Relaxed point defects in HgCd3Te4 (P-43m)

Each is one defect in a periodic cell, named by the atoms that it adds and removes. Nearby atoms may have rearranged, and its site needn't be the most stable one. Unless it was free, the lattice is the bulk crystal's, which may come from another functional.

One interstitial Ag atom (AgCd18Hg6Te24), relaxed in r2SCAN+rVV10 with the lattice free:
49
Lattice="-6.5445 -6.5445 0 -6.5445 6.5445 0 19.6335 0 -19.6331" pbc="T T T"
Cd 9.823 -3.258 -19.551
Cd 9.823 3.286 -19.568
Te 11.471 -1.61 -17.97
Te 8.125 1.589 -18.014
Te 14.719 1.638 -17.97
Te 11.52 4.983 -18.014
Cd 6.561 -3.258 -16.338
Cd 3.278 0.025 -16.338
Cd 9.823 0.003 -16.338
Cd 6.54 3.286 -16.338
Ag 9.823 3.286 -16.338
Te 8.175 -1.61 -14.707
Te 4.926 1.638 -14.707
Te 11.52 1.589 -14.663
Te 8.125 4.983 -14.663
Cd 9.823 -3.258 -13.126
Cd 9.823 3.286 -13.109
Hg 6.55 0.014 -13.014
Hg 0.006 0.014 -12.762
Te 4.894 -1.643 -11.432
Te 1.718 1.726 -11.351
Te 8.207 1.671 -11.432
Te 4.838 4.846 -11.351
Cd 0.019 -3.282 -9.766
Cd -3.29 0.027 -9.766
Cd 3.302 0.001 -9.766
Cd -0.007 3.31 -9.766
Te 1.648 -1.628 -8.16
Te -1.636 1.656 -8.16
Te 4.916 1.649 -8.144
Te 1.641 4.924 -8.144
Cd -3.266 -3.258 -6.523
Hg -6.539 0.014 -6.522
Hg 0.006 0.014 -6.522
Cd -3.266 3.286 -6.521
Te -1.636 -1.628 -4.883
Te -4.904 1.649 -4.9
Te 1.648 1.656 -4.883
Te -1.629 4.924 -4.9
Cd -3.242 -6.518 -3.278
Cd -0.007 -3.282 -3.278
Cd -6.526 -3.234 -3.278
Cd -3.29 0.001 -3.278
Te -1.706 1.726 -1.693
Te -4.826 4.846 -1.693
Te -4.882 -1.643 -1.611
Te -8.195 1.671 -1.611
Hg 0.006 0.014 -0.282
Hg -6.539 0.014 -0.029
